Relaxed structures from a DFT study of these cases:
- a Si dangling bond (backed by three C) with added F near the interface of nitrided SiO2 on the polar faces of 4H-SiC
- a Si dangling bond (backed by three C) near the interface of nitrided SiO2 on the polar faces of 4H-SiC

They can include metastable forms and reference structures, such as a clean host or a free molecule. Learned potentials proposed many of the starting structures, and made any amorphous part.

A periodic cell (C83FH2N13O62Si122, charge +2), relaxed in r2SCAN:
283
Lattice="11.0972 0 0 -0.4268 11.089 0 -0.4669 -0.38 26.8402" pbc="T T T"
C 7.985 0.705 0.538
C 2.025 2.061 0.708
C 6.336 6.513 0.742
C 3.279 7.279 0.671
C 0.214 7.941 0.667
C 10.128 2.942 0.788
N 5.005 1.379 0.921
C 1.213 5.055 0.858
N 8.378 8.788 0.886
N 5.406 9.571 0.863
N 2.451 10.255 0.941
N 10.543 10.973 0.895
N 7.092 3.609 0.969
N 4.19 4.282 0.971
N 9.246 5.826 1.006
Si 7.105 10.016 1.236
Si 1.576 0.332 1.346
Si 9.725 1.141 1.291
Si 6.681 1.902 1.337
Si 3.754 2.586 1.348
Si 5.029 7.864 1.266
Si 1.995 8.567 1.323
Si 10.047 9.297 1.282
Si 4.141 10.765 1.349
Si 0.762 3.328 1.413
Si 8.775 4.133 1.417
Si 5.838 4.773 1.425
Si 2.941 5.506 1.417
Si 8.051 7.08 1.394
Si -0.159 6.243 1.454
C 1.58 0.378 3.244
C 9.685 1.133 3.205
C 6.711 1.856 3.237
C 4.991 7.771 3.186
C 1.996 8.494 3.218
C 10.129 9.236 3.202
C 7.129 10.028 3.177
C 4.143 10.734 3.245
C 3.713 2.591 3.254
C 0.745 3.333 3.287
C 8.831 4.087 3.292
C 5.854 4.827 3.297
C 2.881 5.562 3.289
C -0.12 6.286 3.31
C 7.977 7.056 3.274
Si 8.835 10.492 3.834
Si 6.276 0.144 3.87
Si 3.286 0.872 3.884
Si 0.298 1.607 3.875
Si 8.405 2.355 3.88
Si 5.424 3.089 3.89
Si 2.452 3.827 3.904
Si 10.545 4.559 3.912
Si 7.555 5.327 3.912
Si 4.581 6.062 3.896
Si 1.589 6.785 3.899
Si 9.689 7.538 3.897
Si 6.699 8.302 3.851
Si 3.711 9.012 3.858
Si 0.72 9.745 3.866
C 8.838 10.476 5.745
C 6.278 0.136 5.776
C 3.292 0.871 5.783
C 0.302 1.604 5.772
C 8.414 2.348 5.777
C 5.434 3.091 5.784
C 2.45 3.832 5.792
C 10.55 4.566 5.795
C 7.559 5.322 5.797
C 4.582 6.061 5.787
C 1.589 6.789 5.793
C 9.689 7.534 5.787
C 6.695 8.28 5.764
C 3.713 9.002 5.767
C 0.73 9.733 5.768
Si 1.586 0.368 6.393
Si 9.694 1.106 6.387
Si 6.711 1.855 6.41
Si 3.732 2.597 6.406
Si 0.741 3.331 6.401
Si 8.838 4.079 6.4
Si 5.856 4.819 6.415
Si 2.88 5.559 6.409
Si -0.124 6.298 6.405
Si 7.982 7.044 6.412
Si 4.998 7.778 6.412
Si 2.012 8.508 6.418
Si 10.12 9.253 6.405
Si 7.132 9.993 6.399
Si 4.146 10.725 6.408
C 1.585 0.364 8.277
C 9.69 1.103 8.269
C 6.707 1.862 8.303
C 3.734 2.604 8.288
C 0.737 3.336 8.285
C 8.828 4.089 8.276
C 5.849 4.821 8.306
C 2.879 5.562 8.29
C -0.133 6.308 8.284
C 7.982 7.045 8.306
C 4.993 7.777 8.306
C 2.007 8.511 8.318
C 10.12 9.26 8.302
C 7.128 9.994 8.296
C 4.141 10.727 8.307
Si -0.113 -0.109 8.937
Si 7.99 0.625 8.935
Si 5.002 1.363 8.942
Si 2.039 2.077 8.891
Si 10.097 2.834 8.867
Si 7.136 3.59 8.937
Si 1.169 5.093 8.891
Si 9.272 5.802 8.935
Si 6.277 6.543 8.945
Si 8.416 8.768 8.941
Si 5.424 9.492 8.947
Si 4.15 4.325 8.95
Si 3.292 7.276 8.958
Si 0.296 8.018 8.954
Si 2.435 10.232 8.958
C 10.085 2.837 10.715
C -0.108 -0.096 10.841
C 7.988 0.634 10.833
C 4.993 1.368 10.835
C 2.047 2.068 10.753
C 7.14 3.599 10.831
C 1.166 5.11 10.752
C 9.272 5.803 10.836
C 6.276 6.547 10.839
C 8.416 8.781 10.834
C 5.414 9.486 10.846
C 4.148 4.331 10.857
C 3.28 7.272 10.863
C 0.279 8.018 10.86
C 2.424 10.232 10.867
Si 0.725 3.343 11.161
Si 9.707 1.149 11.45
Si 7.988 7.052 11.449
Si 1.587 0.399 11.52
Si 6.697 1.879 11.455
Si 3.703 2.607 11.478
Si 8.863 4.069 11.451
Si 5.863 4.827 11.493
Si 2.841 5.544 11.504
Si -0.124 6.281 11.504
Si 4.982 7.755 11.501
Si 1.98 8.5 11.5
Si 10.117 9.285 11.49
Si 7.117 10.004 11.466
Si 4.137 10.732 11.476
C 0.741 3.324 12.884
C 9.727 1.17 13.341
C 6.687 1.884 13.317
C 7.996 7.065 13.315
C 3.693 2.614 13.379
C 8.907 4.048 13.363
C 5.91 4.833 13.4
C 2.828 5.505 13.434
C -0.124 6.25 13.448
C 4.974 7.725 13.419
C 1.971 8.485 13.376
C 10.116 9.314 13.393
C 7.109 10.003 13.355
C 4.14 10.715 13.36
C 1.595 0.416 13.5
Si 0.357 1.841 13.918
Si 8.406 2.361 13.948
Si 2.212 3.74 13.912
Si -0.372 4.386 13.926
Si 7.665 5.333 13.947
Si 3.682 8.989 13.947
Si 6.253 0.165 13.973
Si 3.334 0.893 14.03
Si 5.424 3.132 14.017
Si 9.679 7.59 13.982
Si 6.691 8.266 13.952
Si 8.806 10.555 13.967
Si 4.552 5.964 14.078
Si 1.567 6.739 14.107
Si 0.72 9.745 14.096
C 0.734 3.301 15.21
O 7.97 5.45 15.549
F 6.656 8.246 15.548
O 3.642 0.976 15.645
O 8.394 2.193 15.58
O 3.485 8.952 15.562
O 8.558 10.747 15.592
N 6.304 0.42 15.704
O 4.543 5.676 15.705
N 9.517 7.779 15.682
N 5.38 3.11 15.766
N 0.741 9.432 15.831
N 1.642 6.802 15.872
Si 7.926 0.757 16.223
Si 5.06 1.472 16.321
H 0.717 3.276 16.299
Si 2.141 8.444 16.322
Si 8.996 6.324 16.455
O 10.375 5.448 16.692
Si -0.62 8.783 16.722
Si 5.017 4.505 16.76
Si 0.621 6.257 17.196
O 6.137 5.184 17.716
O 0.041 7.688 17.733
O 7.916 0.873 17.795
O 3.918 3.936 17.843
O 8.246 6.766 17.779
O 2.606 8.422 17.84
O 9.761 9.7 17.837
O 4.911 1.526 17.93
Si 6.885 6.358 18.543
O 1.171 5.654 18.613
O 5.967 7.681 18.703
O 0.289 0.652 18.838
Si 3.999 2.599 18.778
O 2.521 1.994 18.985
Si 10.016 10.476 19.234
Si 7.624 0.387 19.306
O 6.03 10.346 19.345
Si 2.479 8.856 19.382
O 2.083 10.422 19.379
Si 1.729 0.74 19.585
O 9.009 -0.24 19.808
Si 5.545 8.838 19.758
O 7.441 5.809 19.95
Si 0.693 6.372 20.035
O 3.956 8.775 20.016
O 10.154 6.215 20.122
O 1.439 7.833 20.103
O 7.418 1.741 20.159
O 4.639 2.828 20.232
O -0.37 9.8 20.564
Si 8.815 5.524 20.762
O 8.938 3.899 20.884
O 1.424 0.855 21.187
O 6.239 8.442 21.156
Si 7.931 2.715 21.36
O 1.21 5.638 21.391
Si 5.139 2.622 21.752
Si 0.214 10.661 21.834
O 6.559 3.383 21.932
O 5.43 1.071 22.153
O 8.587 6.155 22.226
O 7.584 10.438 22.169
O 8.671 1.841 22.513
Si 6.604 9.21 22.512
O 10.53 0.025 22.784
O 3.995 3.125 22.764
O 1.266 9.889 22.802
Si 8.978 0.327 23.002
Si 1.31 5.776 22.99
O 5.301 9.804 23.258
O 2.37 6.916 23.436
Si 5.273 0.235 23.527
Si 7.737 6.627 23.491
O 7.34 8.178 23.473
O 1.837 4.374 23.569
O 6.405 5.717 23.667
O -0.079 6.138 23.729
O 3.715 0.222 23.881
Si 3.194 3.662 24.044
Si 2.033 10.352 24.156
O 8.632 0.017 24.576
O 4.594 7.319 24.737
O 6.134 0.87 24.774
O 4.205 4.683 24.797
Si 5.305 5.86 24.825
O 8.644 6.543 24.815
Si 2.997 7.529 24.778
O 2.563 9.054 24.947
O 1.502 0.125 25.13
O 2.658 2.534 25.079
Si 10.133 6.052 25.072
O -0.053 2.161 25.201
O 8.261 2.38 25.348
Si 7.597 0.873 25.491
O 9.991 4.476 25.464
Si 1.425 1.652 25.663
Si 9.733 2.914 25.801
O 2.518 6.696 26.118
O -0.275 7.155 26.113
O 6.146 5.859 26.209
H 0.792 4.677 26.608

A periodic cell (C83FH2N13O62Si122, charge +1, net moment 1 μB), relaxed in r2SCAN:
283
Lattice="11.0972 0 0 -0.4268 11.089 0 -0.4669 -0.38 26.8402" pbc="T T T"
C 7.986 0.703 0.542
C 2.026 2.059 0.712
C 3.285 7.286 0.686
C 0.21 7.946 0.679
C 10.13 2.94 0.793
C 6.341 6.514 0.75
N 5.006 1.377 0.923
C 1.216 5.057 0.862
N 8.376 8.787 0.887
N 5.406 9.568 0.865
N 2.451 10.251 0.942
N 10.544 10.971 0.897
N 7.094 3.607 0.971
N 4.193 4.283 0.973
N 9.25 5.824 1.007
Si 7.105 10.01 1.245
Si 9.728 1.137 1.3
Si 6.682 1.901 1.344
Si 5.029 7.855 1.272
Si 1.995 8.555 1.326
Si 10.047 9.291 1.288
Si 1.577 0.326 1.353
Si 3.757 2.587 1.355
Si 0.764 3.33 1.419
Si 8.777 4.134 1.424
Si 5.842 4.775 1.43
Si 2.944 5.512 1.421
Si 8.05 7.077 1.398
Si 4.14 10.759 1.355
Si -0.158 6.248 1.459
C 1.579 0.378 3.248
C 9.685 1.133 3.21
C 6.711 1.856 3.24
C 4.994 7.772 3.193
C 1.994 8.496 3.226
C 10.127 9.238 3.207
C 7.13 10.028 3.182
C 4.143 10.733 3.247
C 3.714 2.591 3.257
C 0.746 3.333 3.29
C 8.832 4.087 3.296
C 5.856 4.827 3.3
C 2.883 5.563 3.293
C -0.119 6.287 3.314
C 7.98 7.056 3.277
Si 8.837 10.488 3.839
Si 6.277 0.141 3.873
Si 3.287 0.87 3.887
Si 0.3 1.605 3.879
Si 8.407 2.353 3.884
Si 5.426 3.089 3.894
Si 2.454 3.828 3.908
Si 10.547 4.56 3.916
Si 7.557 5.328 3.916
Si 4.583 6.063 3.9
Si 1.591 6.786 3.903
Si 9.69 7.538 3.9
Si 6.7 8.299 3.854
Si 3.711 9.008 3.859
Si 0.721 9.741 3.869
C 6.278 0.136 5.779
C 3.292 0.872 5.785
C 0.302 1.605 5.775
C 8.414 2.349 5.781
C 5.434 3.092 5.786
C 2.45 3.833 5.795
C 10.551 4.567 5.799
C 7.559 5.323 5.8
C 4.582 6.062 5.79
C 1.589 6.789 5.796
C 9.69 7.535 5.79
C 6.696 8.281 5.767
C 3.713 9.002 5.77
C 0.729 9.734 5.77
C 8.838 10.478 5.75
Si 1.585 0.369 6.395
Si 9.693 1.107 6.389
Si 6.71 1.857 6.412
Si 3.731 2.598 6.408
Si 0.739 3.332 6.404
Si 8.837 4.081 6.403
Si 5.855 4.821 6.417
Si 2.88 5.56 6.411
Si -0.124 6.3 6.407
Si 7.982 7.047 6.414
Si 4.998 7.781 6.413
Si 2.011 8.51 6.418
Si 10.12 9.255 6.407
Si 7.132 9.995 6.401
Si 4.145 10.726 6.408
C 1.586 0.365 8.278
C 9.691 1.104 8.272
C 6.708 1.863 8.305
C 3.734 2.604 8.289
C 0.738 3.337 8.287
C 8.829 4.09 8.278
C 5.85 4.822 8.308
C 2.88 5.563 8.293
C -0.132 6.309 8.287
C 7.982 7.046 8.309
C 4.994 7.778 8.308
C 2.007 8.512 8.319
C 10.121 9.261 8.304
C 7.129 9.995 8.299
C 4.141 10.728 8.308
Si -0.113 -0.107 8.936
Si 7.99 0.627 8.935
Si 5.001 1.365 8.941
Si 2.038 2.078 8.89
Si 10.097 2.836 8.868
Si 7.135 3.592 8.937
Si 4.149 4.326 8.95
Si 1.168 5.094 8.892
Si 9.271 5.804 8.935
Si 6.276 6.545 8.945
Si 8.416 8.771 8.941
Si 5.424 9.494 8.947
Si 3.291 7.278 8.957
Si 0.295 8.021 8.954
Si 2.434 10.234 8.957
C 10.087 2.838 10.717
C -0.107 -0.095 10.841
C 7.989 0.635 10.834
C 4.994 1.369 10.835
C 2.047 2.069 10.752
C 7.14 3.6 10.832
C 1.166 5.11 10.753
C 9.273 5.804 10.838
C 6.277 6.547 10.84
C 8.416 8.781 10.835
C 5.415 9.487 10.847
C 4.149 4.331 10.858
C 3.28 7.273 10.864
C 0.281 8.019 10.861
C 2.425 10.232 10.867
Si 0.73 3.34 11.16
Si 9.709 1.148 11.447
Si 8.865 4.068 11.448
Si 7.99 7.052 11.446
Si 1.589 0.398 11.514
Si 6.699 1.878 11.452
Si 3.704 2.605 11.474
Si 5.865 4.826 11.489
Si 2.844 5.544 11.5
Si -0.121 6.28 11.5
Si 4.984 7.755 11.497
Si 1.983 8.5 11.497
Si 10.119 9.285 11.486
Si 7.119 10.003 11.463
Si 4.139 10.731 11.472
C 0.738 3.329 12.884
C 9.727 1.172 13.341
C 6.687 1.885 13.317
C 7.995 7.066 13.315
C 3.692 2.615 13.378
C 8.905 4.051 13.363
C 5.908 4.834 13.4
C 2.828 5.507 13.433
C -0.125 6.254 13.449
C 4.973 7.727 13.419
C 1.971 8.488 13.377
C 10.116 9.315 13.392
C 7.11 10.004 13.354
C 4.139 10.716 13.359
C 1.595 0.418 13.499
Si 0.359 1.842 13.913
Si 8.407 2.361 13.941
Si 2.214 3.74 13.905
Si -0.372 4.386 13.919
Si 7.665 5.333 13.942
Si 6.692 8.266 13.947
Si 3.684 8.989 13.942
Si 6.254 0.164 13.965
Si 3.335 0.893 14.023
Si 5.425 3.132 14.008
Si 9.68 7.589 13.975
Si 8.807 10.555 13.961
Si 4.553 5.965 14.071
Si 1.569 6.738 14.1
Si 0.721 9.746 14.088
C 0.736 3.302 15.208
O 7.967 5.452 15.549
F 6.658 8.247 15.545
O 3.642 0.975 15.643
O 8.392 2.194 15.577
O 3.487 8.951 15.56
O 8.558 10.747 15.59
N 6.303 0.418 15.701
O 4.544 5.678 15.704
N 9.519 7.779 15.68
N 5.379 3.11 15.763
N 0.742 9.435 15.829
N 1.641 6.803 15.871
Si 7.926 0.757 16.214
Si 5.061 1.471 16.313
H 0.72 3.276 16.297
Si 2.14 8.445 16.313
Si 8.995 6.326 16.449
O 10.371 5.449 16.7
Si -0.618 8.783 16.716
Si 5.016 4.503 16.75
Si 0.62 6.26 17.192
O 6.135 5.182 17.714
O 0.04 7.691 17.734
O 7.918 0.872 17.789
O 3.919 3.937 17.842
O 8.244 6.768 17.775
O 2.602 8.427 17.836
O 9.764 9.7 17.837
O 4.91 1.525 17.926
Si 6.884 6.356 18.536
O 1.17 5.659 18.613
O 5.964 7.678 18.702
O 0.287 0.656 18.837
Si 4 2.598 18.771
O 2.519 1.995 18.981
Si 10.015 10.477 19.231
Si 7.624 0.387 19.297
O 6.03 10.344 19.34
Si 2.476 8.858 19.376
O 2.081 10.425 19.38
Si 1.727 0.743 19.583
O 9.008 -0.239 19.804
Si 5.542 8.837 19.754
O 7.439 5.808 19.944
Si 0.69 6.376 20.034
O 3.953 8.777 20.011
O 10.15 6.216 20.121
O 1.437 7.837 20.101
O 7.414 1.739 20.152
O 4.636 2.821 20.229
O -0.372 9.806 20.564
Si 8.811 5.522 20.758
O 8.935 3.895 20.876
O 1.422 0.861 21.184
O 6.235 8.443 21.154
Si 7.927 2.712 21.354
O 1.203 5.646 21.392
Si 5.136 2.619 21.75
Si 0.213 10.667 21.835
O 6.556 3.384 21.923
O 5.437 1.072 22.153
O 8.58 6.146 22.223
O 7.591 10.43 22.166
O 8.664 1.837 22.507
Si 6.606 9.206 22.512
O 10.529 0.033 22.782
O 3.991 3.121 22.76
O 1.266 9.895 22.8
Si 8.975 0.326 23.004
Si 1.303 5.779 22.994
O 5.307 9.806 23.257
O 2.36 6.918 23.441
Si 5.277 0.237 23.53
Si 7.733 6.616 23.492
O 7.339 8.169 23.466
O 1.835 4.372 23.558
O 6.4 5.709 23.665
O -0.089 6.132 23.73
O 3.717 0.225 23.872
Si 3.19 3.662 24.042
Si 2.037 10.353 24.156
O 8.626 0.012 24.574
O 4.594 7.318 24.716
O 6.136 0.87 24.776
O 4.203 4.681 24.79
Si 5.302 5.86 24.828
O 8.639 6.533 24.812
Si 2.996 7.524 24.786
O 2.572 9.056 24.939
O 1.506 0.126 25.127
O 2.653 2.533 25.074
Si 10.13 6.051 25.084
O -0.054 2.157 25.204
O 8.266 2.372 25.348
Si 7.599 0.868 25.502
O 9.989 4.47 25.462
Si 1.425 1.65 25.671
Si 9.734 2.911 25.81
O 2.522 6.698 26.118
O -0.283 7.147 26.116
O 6.141 5.857 26.208
H 0.794 4.682 26.612

A periodic cell (C83FH3N13O62Si122, charge -1), relaxed in r2SCAN:
284
Lattice="11.0972 0 0 -0.4268 11.089 0 -0.4669 -0.38 26.8402" pbc="T T T"
C 7.983 0.701 0.537
C 2.026 2.058 0.706
C 6.34 6.514 0.749
C 3.287 7.287 0.69
C 0.209 7.947 0.68
C 10.129 2.939 0.787
N 5.005 1.377 0.91
C 1.216 5.057 0.85
N 8.374 8.784 0.875
N 5.405 9.562 0.852
N 2.449 10.248 0.929
N 10.543 10.97 0.885
N 7.094 3.607 0.96
N 4.194 4.283 0.959
N 9.25 5.822 0.991
Si 7.102 10.003 1.25
Si 9.728 1.134 1.303
Si 6.679 1.902 1.348
Si 5.028 7.851 1.279
Si 1.994 8.549 1.329
Si 10.045 9.287 1.292
Si 1.576 0.322 1.358
Si 3.759 2.588 1.357
Si 0.764 3.332 1.419
Si 8.776 4.135 1.427
Si 5.842 4.775 1.432
Si 2.945 5.512 1.421
Si 8.048 7.074 1.398
Si 4.139 10.756 1.354
Si -0.158 6.247 1.458
C 1.578 0.377 3.24
C 9.681 1.134 3.198
C 6.709 1.855 3.234
C 3.714 2.591 3.247
C 4.996 7.77 3.189
C 1.994 8.494 3.22
C 10.125 9.237 3.199
C 7.127 10.027 3.172
C 4.144 10.732 3.233
C 0.746 3.334 3.28
C 8.831 4.087 3.289
C 5.856 4.826 3.294
C 2.884 5.559 3.283
C -0.119 6.283 3.301
C 7.979 7.054 3.267
Si 8.834 10.489 3.837
Si 6.276 0.139 3.874
Si 3.291 0.867 3.882
Si 0.296 1.605 3.876
Si 8.406 2.352 3.886
Si 5.426 3.088 3.896
Si 2.453 3.825 3.91
Si 10.547 4.56 3.919
Si 7.556 5.327 3.919
Si 4.583 6.061 3.903
Si 1.59 6.78 3.899
Si 9.69 7.532 3.896
Si 6.702 8.296 3.857
Si 3.715 9.006 3.856
Si 0.722 9.736 3.872
C 8.829 10.485 5.731
C 6.275 0.138 5.771
C 3.299 0.873 5.765
C 0.293 1.612 5.756
C 8.41 2.351 5.775
C 5.433 3.092 5.782
C 2.447 3.828 5.79
C 10.547 4.568 5.793
C 7.556 5.321 5.796
C 4.58 6.061 5.788
C 1.587 6.777 5.777
C 9.687 7.526 5.771
C 6.699 8.281 5.763
C 3.722 9.003 5.751
C 0.728 9.733 5.763
Si 1.585 0.384 6.377
Si 9.689 1.109 6.393
Si 6.707 1.857 6.415
Si 3.729 2.594 6.409
Si 0.732 3.333 6.407
Si 8.834 4.082 6.407
Si 5.852 4.822 6.42
Si 2.874 5.557 6.414
Si -0.127 6.303 6.411
Si 7.983 7.046 6.415
Si 4.999 7.785 6.415
Si 2.022 8.498 6.4
Si 10.1 9.252 6.389
Si 7.128 10.001 6.403
Si 4.141 10.727 6.412
C 1.601 0.438 8.216
C 10.04 9.24 8.237
C 9.686 1.108 8.269
C 6.705 1.863 8.305
C 3.744 2.606 8.288
C 0.731 3.349 8.288
C 8.827 4.089 8.279
C 5.85 4.819 8.309
C 2.883 5.544 8.293
C -0.132 6.31 8.284
C 7.978 7.033 8.309
C 5.011 7.773 8.307
C 2.07 8.452 8.251
C 7.113 9.999 8.299
C 4.139 10.726 8.304
Si -0.102 -0.122 8.935
Si 7.991 0.632 8.933
Si 4.996 1.357 8.939
Si 2.037 2.095 8.872
Si 10.091 2.834 8.868
Si 7.133 3.591 8.934
Si 4.149 4.32 8.945
Si 1.157 5.102 8.892
Si 9.277 5.807 8.932
Si 6.279 6.542 8.942
Si 3.304 7.264 8.935
Si 8.395 8.769 8.921
Si 5.413 9.502 8.945
Si 0.3 8.05 8.951
Si 2.405 10.225 8.954
F 0.726 9.737 9.599
C 2.046 2.072 10.746
C 10.08 2.847 10.724
C 7.98 0.642 10.84
C 4.999 1.371 10.843
C 7.137 3.599 10.834
C 1.165 5.096 10.76
C 9.267 5.797 10.842
C 6.278 6.545 10.842
C 8.414 8.78 10.831
C -0.162 -0.043 10.895
C 4.149 4.326 10.859
C 3.287 7.265 10.86
C 0.264 7.95 10.92
C 5.426 9.486 10.854
C 2.495 10.247 10.922
Si 0.732 3.328 11.159
Si 6.698 1.878 11.448
Si 8.861 4.069 11.441
Si 7.994 7.052 11.438
Si 1.593 0.399 11.516
Si 9.687 1.17 11.472
Si 3.703 2.597 11.462
Si 5.865 4.824 11.478
Si 2.845 5.54 11.487
Si -0.127 6.247 11.521
Si 4.988 7.754 11.49
Si 1.992 8.49 11.506
Si 10.115 9.282 11.495
Si 7.128 10.002 11.458
Si 4.171 10.735 11.498
C 0.732 3.324 12.889
C 6.685 1.888 13.327
C 8.001 7.061 13.311
C 9.715 1.187 13.375
C 3.689 2.61 13.381
C 8.899 4.054 13.371
C 5.904 4.834 13.4
C 2.827 5.502 13.437
C 4.972 7.726 13.422
C 1.975 8.481 13.401
C 10.111 9.314 13.414
C 7.117 10.014 13.356
C 4.155 10.717 13.392
C 1.595 0.419 13.521
C -0.131 6.237 13.481
Si 0.358 1.838 13.92
Si 2.213 3.734 13.898
Si -0.374 4.376 13.922
Si 7.662 5.335 13.931
Si 3.692 8.985 13.949
Si 6.265 0.164 13.969
Si 3.338 0.889 14.026
Si 8.402 2.37 13.953
Si 5.421 3.131 13.994
Si 9.679 7.581 13.971
Si 6.702 8.268 13.977
Si 8.807 10.561 13.966
Si 4.553 5.968 14.056
Si 1.569 6.728 14.097
Si 0.721 9.745 14.085
C 0.739 3.298 15.213
H 6.713 8.259 15.46
O 8.379 2.213 15.6
O 7.948 5.457 15.554
O 3.501 8.938 15.579
O 8.556 10.749 15.608
N 6.309 0.417 15.719
O 3.641 0.977 15.658
O 4.556 5.691 15.706
N 9.508 7.774 15.69
N 5.375 3.111 15.762
N 0.741 9.429 15.843
N 1.638 6.794 15.885
Si 7.928 0.767 16.215
Si 5.063 1.473 16.307
H 0.728 3.274 16.303
Si 2.14 8.438 16.306
Si 8.988 6.319 16.443
Si 5.008 4.502 16.734
O 10.357 5.442 16.727
Si -0.617 8.773 16.714
Si 0.613 6.257 17.19
O 6.118 5.17 17.729
O 0.031 7.683 17.748
O 7.931 0.875 17.798
O 3.91 3.941 17.838
O 8.229 6.765 17.772
O 2.593 8.431 17.84
O 9.754 9.684 17.846
O 4.915 1.529 17.929
Si 6.876 6.345 18.531
O 1.165 5.655 18.62
O 5.962 7.675 18.7
O 0.296 0.643 18.828
Si 4.002 2.603 18.761
O 2.523 1.995 18.993
Si 10.016 10.47 19.225
Si 7.632 0.39 19.296
O 6.043 10.339 19.347
Si 2.476 8.856 19.375
O 2.091 10.427 19.409
Si 1.729 0.742 19.584
O 9.018 -0.225 19.815
Si 5.544 8.834 19.752
O 7.431 5.804 19.945
Si 0.684 6.379 20.029
O 3.956 8.774 20.011
O 10.141 6.221 20.124
O 1.44 7.836 20.111
O 7.411 1.738 20.157
O 4.638 2.833 20.223
O -0.372 9.802 20.562
Si 8.804 5.527 20.758
O 8.929 3.899 20.886
O 1.401 0.869 21.182
O 6.236 8.435 21.153
Si 7.923 2.711 21.359
O 1.19 5.645 21.39
Si 5.129 2.621 21.743
Si 0.207 10.666 21.832
O 6.552 3.381 21.928
O 5.431 1.072 22.143
O 8.57 6.16 22.218
O 7.582 10.429 22.164
O 8.664 1.832 22.505
Si 6.599 9.204 22.511
O 3.979 3.118 22.748
O 10.519 0.019 22.78
O 1.267 9.9 22.79
Si 8.967 0.321 23.008
Si 1.288 5.782 22.993
O 5.295 9.807 23.242
O 2.337 6.926 23.436
Si 5.275 0.24 23.525
O 1.829 4.375 23.548
Si 7.726 6.616 23.496
O 7.33 8.17 23.47
O 6.396 5.706 23.655
O -0.107 6.125 23.722
O 3.714 0.233 23.859
Si 3.181 3.66 24.035
Si 2.036 10.358 24.151
O 8.617 0.002 24.572
O 4.587 7.316 24.668
O 6.14 0.868 24.762
O 4.2 4.678 24.77
Si 5.294 5.862 24.82
O 8.633 6.531 24.809
Si 2.991 7.524 24.781
O 2.581 9.062 24.92
O 1.5 0.13 25.111
O 2.644 2.529 25.058
Si 10.124 6.047 25.091
O -0.057 2.155 25.195
O 8.268 2.362 25.335
O 9.979 4.462 25.441
Si 7.597 0.862 25.513
Si 1.419 1.65 25.677
Si 9.732 2.906 25.814
O 2.533 6.701 26.108
O -0.285 7.144 26.105
O 6.127 5.868 26.195
H 0.797 4.682 26.601
